Relaxed structures from a DFT study of these cases:
- methoxo(methyl)bis(methylcyclopentadienyl)hafnium adsorbed on a full inhibitor layer of ethanol (bound by EtOH → C2H5O* + ½ H2; 4.7 per nm²) on bare Cu(111)
- the reaction [C2H5O]* + Hf(MeCp)2Me(OMe) → Me* + [C2H5O]Hf(MeCp)2(OMe) (Hf(MeCp)2Me(OMe) = methoxo(methyl)bis(methylcyclopentadienyl)hafnium) at a full inhibitor layer of ethanol (bound by EtOH → C2H5O* + ½ H2; 4.7 per nm²) on bare Cu(111)
- the reaction Hf(MeCp)2Me(OMe) → Hf(MeCp)2(OMe)* + Me* (Hf(MeCp)2Me(OMe) = methoxo(methyl)bis(methylcyclopentadienyl)hafnium) at a full inhibitor layer of ethanol (bound by EtOH → C2H5O* + ½ H2; 4.7 per nm²) on bare Cu(111)
- methoxo(methyl)bis(methylcyclopentadienyl)hafnium adsorbed on a full inhibitor layer of ethanol (bound by EtOH → C2H5O* + ½ H2; 4.7 per nm²), less one molecule per cell, on bare Cu(111)
- the reaction [C2H5O]* + Hf(MeCp)2Me(OMe) → Me* + [C2H5O]Hf(MeCp)2(OMe) (Hf(MeCp)2Me(OMe) = methoxo(methyl)bis(methylcyclopentadienyl)hafnium) at a full inhibitor layer of ethanol (bound by EtOH → C2H5O* + ½ H2; 4.7 per nm²), less one molecule per cell, on bare Cu(111)

They can include metastable forms and reference structures, such as a clean host or a free molecule. Learned potentials proposed many of the starting structures, and made any amorphous part.

A slab (C28Cu108H55HfO8), relaxed in r2SCAN+rVV10 with the first 54 atoms held:
200
Lattice="13.0813 0 0 -6.5407 11.3288 0 0 0 30" pbc="T T F"
Cu 2.907 0 6
Cu 7.267 0 6
Cu 11.628 0 6
Cu 0.727 1.259 6
Cu 5.087 1.259 6
Cu 9.448 1.259 6
Cu -1.454 2.518 6
Cu 2.907 2.518 6
Cu 7.267 2.518 6
Cu 0.727 3.776 6
Cu 5.087 3.776 6
Cu 9.448 3.776 6
Cu -1.454 5.035 6
Cu 2.907 5.035 6
Cu 7.267 5.035 6
Cu -3.634 6.294 6
Cu 0.727 6.294 6
Cu 5.087 6.294 6
Cu -1.454 7.553 6
Cu 2.907 7.553 6
Cu 7.267 7.553 6
Cu -3.634 8.811 6
Cu 0.727 8.811 6
Cu 5.087 8.811 6
Cu -5.814 10.07 6
Cu -1.453 10.07 6
Cu 2.907 10.07 6
Cu 1.454 0 8.056
Cu 5.814 0 8.056
Cu 10.174 0 8.056
Cu -0.727 1.259 8.056
Cu 3.634 1.259 8.056
Cu 7.994 1.259 8.056
Cu 1.454 2.518 8.056
Cu 5.814 2.518 8.056
Cu 10.174 2.518 8.056
Cu -0.727 3.776 8.056
Cu 3.634 3.776 8.056
Cu 7.994 3.776 8.056
Cu -2.907 5.035 8.056
Cu 1.454 5.035 8.056
Cu 5.814 5.035 8.056
Cu -0.727 6.294 8.056
Cu 3.634 6.294 8.056
Cu 7.994 6.294 8.056
Cu -2.907 7.553 8.056
Cu 1.454 7.553 8.056
Cu 5.814 7.553 8.056
Cu -5.087 8.811 8.056
Cu -0.727 8.811 8.056
Cu 3.634 8.811 8.056
Cu -2.907 10.07 8.056
Cu 1.454 10.07 8.056
Cu 5.814 10.07 8.056
Cu 8.718 0 10.112
Cu 2.182 1.242 10.084
Cu 6.521 1.231 10.118
Cu 10.898 1.248 10.128
Cu -0.028 2.506 10.09
Cu 4.349 2.492 10.08
Cu 8.724 2.505 10.074
Cu -2.177 3.78 10.123
Cu 2.198 3.764 10.122
Cu 6.543 3.788 10.088
Cu -0.006 5.017 10.064
Cu 4.345 5.032 10.083
Cu 8.714 5.011 10.097
Cu -2.196 6.285 10.092
Cu 2.164 6.28 10.111
Cu 6.531 6.289 10.122
Cu 4.35 7.548 10.111
Cu -4.364 7.563 10.095
Cu -0.004 7.552 10.117
Cu -2.173 8.778 10.119
Cu 2.176 8.798 10.119
Cu 6.54 8.792 10.114
Cu -4.368 10.069 10.139
Cu -0.015 10.058 10.112
Cu 4.341 10.068 10.112
Cu -2.185 11.311 10.117
Cu 6.528 11.308 10.086
Cu 11.61 0.043 12.149
Cu 9.414 1.237 12.142
Cu 0.715 1.274 12.074
Cu 7.243 2.514 12.076
Cu 0.738 3.749 12.096
Cu 5.092 3.762 12.055
Cu 9.418 3.78 12.11
Cu 0.702 6.248 12.121
Cu -3.611 6.27 12.068
Cu 5.119 6.268 12.126
Cu 7.251 7.58 12.149
Cu 0.688 8.748 12.15
Cu -3.657 8.798 12.145
Cu 5.047 8.763 12.114
Cu -1.445 10.063 12.137
Cu 2.915 10.072 12.147
Cu 2.856 0.003 12.162
Cu 7.238 0.05 12.152
Cu 5.133 1.272 12.177
Cu -1.369 2.532 12.192
Cu 2.887 2.532 12.151
Cu 7.225 4.947 12.193
Cu -1.427 5.04 12.151
Cu 2.866 4.971 12.174
Cu -1.443 7.475 12.201
Cu 2.849 7.57 12.152
Cu -5.775 10.078 12.156
O 10.162 2.538 13.537
O 3.661 6.294 13.509
O 8.065 6.264 13.504
O 5.783 10.035 13.503
O 1.312 10.061 13.548
O 3.693 1.271 13.571
O -2.412 9.173 13.653
C -1.082 6.095 13.932
H -1.659 5.237 14.311
H -1.582 6.988 14.328
H -0.084 6.038 14.373
H 5.163 3.228 14.669
H 3.605 9.217 14.65
H -4.454 10.669 14.689
H 8.168 1.486 14.887
C 3.637 1.73 14.916
C 9.998 2.603 14.933
H 7.937 3.23 14.936
C 3.847 6.097 14.901
C 8.487 6.186 14.855
H -4.754 8.95 14.926
C 5.612 9.906 14.897
C 0.912 10.175 14.903
H -0.044 10.715 14.946
H 2.803 2.432 15.017
H 2.416 4.506 14.993
H 9.068 5.265 14.989
H 4.73 5.467 15.046
H 0.032 8.224 15.032
C -2.671 9.495 15.003
H 3.734 10.938 15.014
H -3.918 7.023 15.064
H 6.052 8.955 15.225
H 5.763 1.682 15.274
C 4.931 2.389 15.336
C 8.55 2.411 15.326
H 10.368 3.569 15.301
C -4.136 9.787 15.256
C 4.147 9.954 15.25
H -2.064 10.361 15.297
H 10.633 1.826 15.414
H -0.442 3.835 15.4
H 4.054 7.066 15.377
H 6.16 10.712 15.404
H 1.649 10.78 15.445
H 0.531 1.354 15.505
C 2.644 5.434 15.524
H 1.764 6.077 15.467
H 6.637 7.026 15.538
H 1.727 8.287 15.538
H 3.418 0.882 15.577
H -2.349 8.654 15.641
C 0.775 8.821 15.561
H 6.741 5.274 15.736
C 7.307 6.206 15.801
C 0.075 3.406 16.246
C 0.564 2.072 16.313
H 3.973 9.732 16.306
H -4.323 9.963 16.321
H 8.436 2.364 16.413
H 4.858 2.766 16.361
H 2.83 5.191 16.574
H 0.459 8.927 16.604
H 7.631 6.346 16.836
H -0.513 5.956 16.975
H -2.877 5.365 17.09
C 0.375 4.07 17.45
H 8.747 4.438 17.495
C 1.206 1.919 17.565
H 5.716 10.408 17.714
H 3.169 11.301 17.704
C 9.755 4.696 17.835
C 0.035 5.484 17.792
H 1.705 1.029 17.914
Hf -1.187 2.211 18.034
O 10.513 3.545 18.012
H 0.942 6.069 17.963
C 1.043 3.133 18.298
C 10.47 0.222 18.431
C 5.271 11.073 18.44
H -0.575 5.548 18.697
H 9.666 5.246 18.78
H 8.377 1.917 19.075
H 1.451 3.348 19.275
C 12.461 0.308 19.554
C 10.285 1.067 19.55
H 0.409 0.153 19.835
C 9.018 1.75 19.941
C 11.539 1.165 20.22
H 9.216 2.719 20.401
H 8.459 1.145 20.66
H 11.724 1.71 21.134

A slab (C14Cu108H35O7), relaxed in r2SCAN+rVV10 with the first 54 atoms held:
164
Lattice="13.0813 0 0 -6.5407 11.3288 0 0 0 25" pbc="T T F"
Cu 2.907 0 6
Cu 7.267 0 6
Cu 11.628 0 6
Cu 0.727 1.259 6
Cu 5.087 1.259 6
Cu 9.448 1.259 6
Cu -1.454 2.518 6
Cu 2.907 2.518 6
Cu 7.267 2.518 6
Cu 0.727 3.776 6
Cu 5.087 3.776 6
Cu 9.448 3.776 6
Cu -1.454 5.035 6
Cu 2.907 5.035 6
Cu 7.267 5.035 6
Cu -3.634 6.294 6
Cu 0.727 6.294 6
Cu 5.087 6.294 6
Cu -1.454 7.553 6
Cu 2.907 7.553 6
Cu 7.267 7.553 6
Cu -3.634 8.811 6
Cu 0.727 8.811 6
Cu 5.087 8.811 6
Cu -5.814 10.07 6
Cu -1.453 10.07 6
Cu 2.907 10.07 6
Cu 1.454 0 8.056
Cu 5.814 0 8.056
Cu 10.174 0 8.056
Cu -0.727 1.259 8.056
Cu 3.634 1.259 8.056
Cu 7.994 1.259 8.056
Cu 1.454 2.518 8.056
Cu 5.814 2.518 8.056
Cu 10.174 2.518 8.056
Cu -0.727 3.776 8.056
Cu 3.634 3.776 8.056
Cu 7.994 3.776 8.056
Cu -2.907 5.035 8.056
Cu 1.454 5.035 8.056
Cu 5.814 5.035 8.056
Cu -0.727 6.294 8.056
Cu 3.634 6.294 8.056
Cu 7.994 6.294 8.056
Cu -2.907 7.553 8.056
Cu 1.454 7.553 8.056
Cu 5.814 7.553 8.056
Cu -5.087 8.811 8.056
Cu -0.727 8.811 8.056
Cu 3.634 8.811 8.056
Cu -2.907 10.07 8.056
Cu 1.454 10.07 8.056
Cu 5.814 10.07 8.056
Cu 2.183 1.244 10.08
Cu 6.525 1.232 10.118
Cu 10.897 1.245 10.129
Cu -0.029 2.506 10.093
Cu 4.347 2.493 10.084
Cu 8.723 2.505 10.08
Cu 2.195 3.761 10.125
Cu 6.546 3.786 10.089
Cu 10.892 3.763 10.091
Cu 0.001 5.015 10.058
Cu 4.347 5.032 10.094
Cu 8.717 5.018 10.11
Cu -2.192 6.294 10.113
Cu 2.176 6.281 10.09
Cu 6.521 6.286 10.128
Cu 4.354 7.543 10.134
Cu 8.711 7.544 10.097
Cu -0.008 7.553 10.121
Cu -2.179 8.793 10.088
Cu 2.177 8.791 10.123
Cu 6.534 8.789 10.121
Cu -4.374 10.064 10.132
Cu -0.01 10.056 10.107
Cu 4.342 10.059 10.119
Cu -2.183 11.313 10.111
Cu 2.181 11.324 10.116
Cu 6.529 11.308 10.08
Cu 11.614 0.032 12.133
Cu 9.41 1.219 12.149
Cu 0.715 1.277 12.066
Cu 7.248 2.515 12.082
Cu 0.719 3.766 12.112
Cu 5.1 3.757 12.062
Cu 9.437 3.782 12.115
Cu -1.415 5.024 12.092
Cu 0.69 6.249 12.091
Cu -3.553 6.253 12.128
Cu -3.659 8.793 12.106
Cu -1.455 10.081 12.12
Cu -3.686 11.315 12.146
Cu 7.235 0.044 12.152
Cu 5.135 1.269 12.173
Cu -1.372 2.533 12.189
Cu 2.875 2.54 12.159
Cu 2.859 4.968 12.158
Cu 7.234 4.957 12.175
Cu 5.107 6.253 12.181
Cu -1.438 7.492 12.209
Cu 2.852 7.543 12.159
Cu 7.244 7.565 12.151
Cu 0.689 8.731 12.152
Cu 5.044 8.748 12.154
Cu -5.776 10.074 12.154
Cu 2.919 10.053 12.158
O 3.655 1.248 13.53
O 10.174 2.513 13.501
O 8.078 6.262 13.491
O 1.328 10.051 13.526
O 5.797 10.056 13.498
O 3.579 6.244 13.551
O -2.262 8.893 13.553
H 4.441 3.478 14.727
H -4.695 8.784 14.683
H -4.139 10.453 14.76
C 3.682 1.48 14.93
C 10.128 2.628 14.914
H 2.094 4.401 14.904
H 1.254 5.95 14.858
C 8.23 6.03 14.886
H 0.059 8.134 14.882
C -2.565 8.983 14.939
C 0.917 10.106 14.887
C 5.715 10.162 14.91
H -0.034 10.655 14.943
H 3.787 11.101 14.876
H 5.689 2.253 14.986
H 8.037 3.14 14.96
H 8.855 5.141 15.023
C 3.406 6.108 14.955
H 3.735 9.346 15.022
H 8.365 1.42 15.137
H 6.368 4.99 15.096
H 10.501 3.622 15.196
C -3.984 9.454 15.176
H 6.269 11.057 15.227
H 2.672 1.765 15.257
C 4.681 2.562 15.277
C 2.103 5.421 15.299
H 8.764 6.872 15.335
C 4.272 10.241 15.346
H 3.948 0.545 15.441
H 10.811 1.89 15.352
C 8.717 2.415 15.417
H 4.244 5.535 15.36
H 6.264 6.734 15.372
H 3.455 7.105 15.412
H -2.412 7.993 15.391
H 6.205 9.29 15.361
H -1.857 9.669 15.419
C 6.883 5.848 15.538
H 1.73 8.204 15.45
C 0.771 8.72 15.469
H 1.656 10.675 15.46
H -4.211 9.483 16.247
H 4.669 2.783 16.348
H 1.964 5.38 16.383
H 4.185 10.334 16.432
H 8.661 2.516 16.504
H 0.423 8.764 16.505
H 6.982 5.681 16.614

A slab (C28Cu108H55HfO8, net moment 0.9 μB), relaxed in r2SCAN+rVV10 with the first 54 atoms held:
200
Lattice="13.0813 0 0 -6.5407 11.3288 0 0 0 30" pbc="T T F"
Cu 2.907 0 6
Cu 7.267 0 6
Cu 11.628 0 6
Cu 0.727 1.259 6
Cu 5.087 1.259 6
Cu 9.448 1.259 6
Cu -1.454 2.518 6
Cu 2.907 2.518 6
Cu 7.267 2.518 6
Cu 0.727 3.776 6
Cu 5.087 3.776 6
Cu 9.448 3.776 6
Cu -1.454 5.035 6
Cu 2.907 5.035 6
Cu 7.267 5.035 6
Cu -3.634 6.294 6
Cu 0.727 6.294 6
Cu 5.087 6.294 6
Cu -1.454 7.553 6
Cu 2.907 7.553 6
Cu 7.267 7.553 6
Cu -3.634 8.811 6
Cu 0.727 8.811 6
Cu 5.087 8.811 6
Cu -5.814 10.07 6
Cu -1.453 10.07 6
Cu 2.907 10.07 6
Cu 1.454 0 8.056
Cu 5.814 0 8.056
Cu 10.174 0 8.056
Cu -0.727 1.259 8.056
Cu 3.634 1.259 8.056
Cu 7.994 1.259 8.056
Cu 1.454 2.518 8.056
Cu 5.814 2.518 8.056
Cu 10.174 2.518 8.056
Cu -0.727 3.776 8.056
Cu 3.634 3.776 8.056
Cu 7.994 3.776 8.056
Cu -2.907 5.035 8.056
Cu 1.454 5.035 8.056
Cu 5.814 5.035 8.056
Cu -0.727 6.294 8.056
Cu 3.634 6.294 8.056
Cu 7.994 6.294 8.056
Cu -2.907 7.553 8.056
Cu 1.454 7.553 8.056
Cu 5.814 7.553 8.056
Cu -5.087 8.811 8.056
Cu -0.727 8.811 8.056
Cu 3.634 8.811 8.056
Cu -2.907 10.07 8.056
Cu 1.454 10.07 8.056
Cu 5.814 10.07 8.056
Cu 2.185 1.241 10.083
Cu 6.523 1.231 10.118
Cu 10.898 1.242 10.126
Cu -0.028 2.502 10.088
Cu 4.35 2.491 10.081
Cu 8.724 2.503 10.074
Cu -2.178 3.776 10.118
Cu 2.201 3.763 10.122
Cu 6.544 3.788 10.091
Cu -0.003 5.014 10.063
Cu 4.343 5.031 10.084
Cu 8.714 5.01 10.097
Cu -2.194 6.286 10.096
Cu 2.155 6.278 10.123
Cu 6.529 6.288 10.125
Cu -0.004 7.548 10.122
Cu 4.348 7.546 10.111
Cu -4.366 7.559 10.092
Cu -2.171 8.777 10.115
Cu 2.176 8.795 10.119
Cu 6.54 8.789 10.114
Cu -4.367 10.068 10.139
Cu -0.013 10.057 10.108
Cu 4.341 10.065 10.115
Cu -2.183 11.31 10.114
Cu 2.178 11.325 10.112
Cu 6.528 11.305 10.086
Cu 9.415 1.232 12.14
Cu 0.721 1.267 12.072
Cu 7.245 2.516 12.078
Cu 0.741 3.739 12.087
Cu 5.093 3.762 12.057
Cu 9.417 3.787 12.108
Cu -1.431 5.03 12.132
Cu -3.61 6.269 12.07
Cu 5.113 6.268 12.128
Cu -3.655 8.793 12.136
Cu 0.69 8.752 12.145
Cu 5.05 8.761 12.115
Cu -1.444 10.068 12.129
Cu 11.614 0.036 12.152
Cu 7.24 0.051 12.152
Cu 5.137 1.27 12.173
Cu -1.364 2.522 12.184
Cu 2.889 2.534 12.156
Cu 2.862 4.97 12.177
Cu 7.224 4.952 12.197
Cu 0.683 6.246 12.152
Cu -1.447 7.483 12.214
Cu 2.847 7.569 12.153
Cu 7.252 7.573 12.154
Cu -5.767 10.072 12.158
Cu 2.92 10.07 12.153
Cu -3.679 11.325 12.161
O 10.172 2.539 13.499
O 3.645 6.29 13.51
O 8.079 6.253 13.513
O 5.802 10.028 13.5
O 1.33 10.062 13.537
O 3.687 1.272 13.554
O -2.361 9.092 13.627
C -0.911 6.045 13.902
H -1.425 5.135 14.253
H 0.094 6.018 14.337
H -1.449 6.887 14.35
H 5.017 3.321 14.661
H 3.621 9.244 14.666
H -4.363 10.609 14.731
C 3.666 1.665 14.923
C 10.077 2.567 14.912
H 9.125 5.215 14.947
C 3.873 6.105 14.901
C 8.527 6.13 14.856
H -4.712 8.889 14.878
C 5.657 9.846 14.896
C 0.965 10.168 14.906
H 8.225 1.486 14.965
H 8.029 3.235 14.981
H 2.517 4.448 15.016
H 4.795 5.529 15.023
H 0.046 8.236 15.036
C -2.615 9.366 14.991
H 0.021 10.725 14.977
H 2.771 2.269 15.103
H -3.887 6.969 15.084
H 3.826 10.946 15.092
H 5.804 1.821 15.159
H 6.064 8.863 15.168
H 10.703 1.764 15.332
C 4.911 2.436 15.299
H 10.495 3.513 15.28
C -4.071 9.691 15.251
C 4.203 9.937 15.281
H -1.981 10.2 15.319
C 8.643 2.414 15.364
H 4.036 7.085 15.369
H 6.249 10.605 15.424
H 1.727 10.753 15.433
H 0.312 1.389 15.468
H 1.759 8.251 15.477
C 0.822 8.806 15.546
H 3.579 0.771 15.551
C 2.728 5.374 15.557
H 1.818 5.977 15.562
H 6.697 6.943 15.628
H -2.32 8.492 15.594
H 6.788 5.179 15.702
H -0.355 3.966 15.788
C 7.363 6.1 15.82
C 0.507 1.985 16.349
H 4.861 2.761 16.343
H 4.041 9.687 16.332
H -4.258 9.817 16.323
H 8.578 2.396 16.456
C 0.195 3.365 16.498
H 2.975 5.117 16.59
H 0.55 8.901 16.602
H 7.706 6.164 16.856
H -2.241 5.189 17.024
H 9.199 4.613 17.371
C 1.248 1.599 17.496
H 0.113 5.874 17.549
H 1.654 0.616 17.684
C 0.697 3.823 17.731
C 10.207 4.712 17.786
H 5.756 10.268 17.813
H 3.249 11.262 17.781
Hf -1.038 2.079 18.249
O 10.695 3.466 18.162
C 0.554 5.204 18.288
C 1.331 2.718 18.368
C 10.543 0.123 18.533
H 1.526 5.613 18.574
C 5.319 10.917 18.557
H -2.927 5.383 18.653
H 8.497 1.861 19.201
H -0.082 5.22 19.178
H 1.843 2.749 19.319
C 12.505 0.081 19.706
C 10.366 0.934 19.682
H -6.096 11.209 19.997
C 9.118 1.653 20.073
C 11.602 0.94 20.389
H 9.343 2.606 20.552
H 8.527 1.055 20.772
H 11.79 1.446 21.325

A slab (C14Cu108H35O7), relaxed in r2SCAN+rVV10 with the first 54 atoms held:
164
Lattice="13.0813 0 0 -6.5407 11.3288 0 0 0 25" pbc="T T F"
Cu 2.907 0 6
Cu 7.267 0 6
Cu 11.628 0 6
Cu 0.727 1.259 6
Cu 5.087 1.259 6
Cu 9.448 1.259 6
Cu -1.454 2.518 6
Cu 2.907 2.518 6
Cu 7.267 2.518 6
Cu 0.727 3.776 6
Cu 5.087 3.776 6
Cu 9.448 3.776 6
Cu -1.454 5.035 6
Cu 2.907 5.035 6
Cu 7.267 5.035 6
Cu -3.634 6.294 6
Cu 0.727 6.294 6
Cu 5.087 6.294 6
Cu -1.454 7.553 6
Cu 2.907 7.553 6
Cu 7.267 7.553 6
Cu -3.634 8.811 6
Cu 0.727 8.811 6
Cu 5.087 8.811 6
Cu -5.814 10.07 6
Cu -1.453 10.07 6
Cu 2.907 10.07 6
Cu 1.454 0 8.056
Cu 5.814 0 8.056
Cu 10.174 0 8.056
Cu -0.727 1.259 8.056
Cu 3.634 1.259 8.056
Cu 7.994 1.259 8.056
Cu 1.454 2.518 8.056
Cu 5.814 2.518 8.056
Cu 10.174 2.518 8.056
Cu -0.727 3.776 8.056
Cu 3.634 3.776 8.056
Cu 7.994 3.776 8.056
Cu -2.907 5.035 8.056
Cu 1.454 5.035 8.056
Cu 5.814 5.035 8.056
Cu -0.727 6.294 8.056
Cu 3.634 6.294 8.056
Cu 7.994 6.294 8.056
Cu -2.907 7.553 8.056
Cu 1.454 7.553 8.056
Cu 5.814 7.553 8.056
Cu -5.087 8.811 8.056
Cu -0.727 8.811 8.056
Cu 3.634 8.811 8.056
Cu -2.907 10.07 8.056
Cu 1.454 10.07 8.056
Cu 5.814 10.07 8.056
Cu 2.171 1.244 10.104
Cu 6.527 1.234 10.121
Cu 10.89 1.238 10.116
Cu -0.009 2.499 10.138
Cu 4.355 2.5 10.082
Cu 8.73 2.507 10.08
Cu 2.178 3.765 10.107
Cu 6.539 3.766 10.064
Cu 10.899 3.762 10.108
Cu -0.014 5.023 10.093
Cu 4.33 5.024 10.107
Cu 8.722 5.024 10.123
Cu -2.195 6.279 10.091
Cu 2.174 6.285 10.123
Cu 6.528 6.284 10.061
Cu -0.007 7.533 10.126
Cu 4.345 7.545 10.09
Cu 8.724 7.525 10.085
Cu -2.175 8.803 10.104
Cu 2.171 8.798 10.111
Cu 6.529 8.803 10.111
Cu -4.371 10.075 10.109
Cu -0.008 10.064 10.091
Cu 4.352 10.058 10.107
Cu -2.183 11.317 10.122
Cu 6.529 11.31 10.087
Cu 2.171 11.319 10.156
Cu 0.73 1.256 12.14
Cu 2.903 2.542 12.101
Cu 7.242 2.539 12.083
Cu 0.695 3.712 12.129
Cu 5.122 3.796 12.093
Cu 9.376 3.817 12.126
Cu -1.452 5.002 12.116
Cu 7.239 5.039 12.116
Cu 0.711 6.326 12.145
Cu 5.117 6.261 12.103
Cu 7.258 7.515 12.105
Cu -1.487 7.551 12.131
Cu -3.667 8.792 12.087
Cu 0.714 8.775 12.122
Cu 5.132 8.756 12.132
Cu 5.068 11.31 12.126
Cu 7.266 0.039 12.192
Cu 9.401 1.237 12.188
Cu 5.141 1.289 12.158
Cu -1.433 2.514 12.162
Cu 2.994 5.022 12.189
Cu 9.371 6.302 12.195
Cu 2.906 7.502 12.158
Cu -1.507 10.034 12.159
Cu 7.279 9.99 12.158
Cu 2.893 10.111 12.159
Cu -3.645 11.252 12.164
O 3.618 1.302 13.5
O 10.14 2.58 13.517
O 1.417 4.98 13.479
O -2.159 6.265 13.545
O 3.642 8.819 13.52
O 0.006 10.031 13.537
O -6.447 11.293 13.548
H 4.506 10.98 14.733
H 4.171 3.652 14.752
H 8.737 4.486 14.842
H -2.84 8.542 14.789
C 3.621 1.572 14.896
H 5.544 2.552 14.897
C 10.017 2.749 14.924
H 7.872 2.951 14.905
C 1.308 4.86 14.889
C -2.109 6.522 14.941
C 3.971 8.913 14.904
C 0.241 9.877 14.93
H -4.921 11.064 14.903
C -6.008 11.214 14.899
H 7.605 0.526 15.128
H 0.49 2.021 15.105
H -4.102 7.338 15.072
H 4.982 8.51 15.051
H 1.178 9.322 15.065
H 2.597 1.792 15.213
C 4.523 2.736 15.241
H 1.812 3.939 15.205
H 0.246 4.765 15.153
H -1.082 6.805 15.21
H 1.438 6.974 15.227
H 10.898 3.296 15.285
C 8.746 3.486 15.286
H 2.989 6.122 15.294
C -3.076 7.619 15.33
H 2.861 10.708 15.305
H 3.935 0.663 15.424
H 10.024 1.76 15.398
H -0.566 9.27 15.361
C 3.887 10.347 15.371
H 6.626 10.328 15.366
H -2.35 5.597 15.481
H 3.281 8.288 15.478
H 5.905 0.402 15.579
C 1.932 6.058 15.564
C 0.324 11.219 15.621
C 0.161 1.139 15.661
H 12.164 1.216 15.79
H 4.54 2.905 16.322
H 8.652 3.581 16.372
H -3.025 7.82 16.404
H 4.228 10.445 16.406
H 0.629 1.149 16.65
H 1.849 5.991 16.652
H 0.609 11.1 16.671
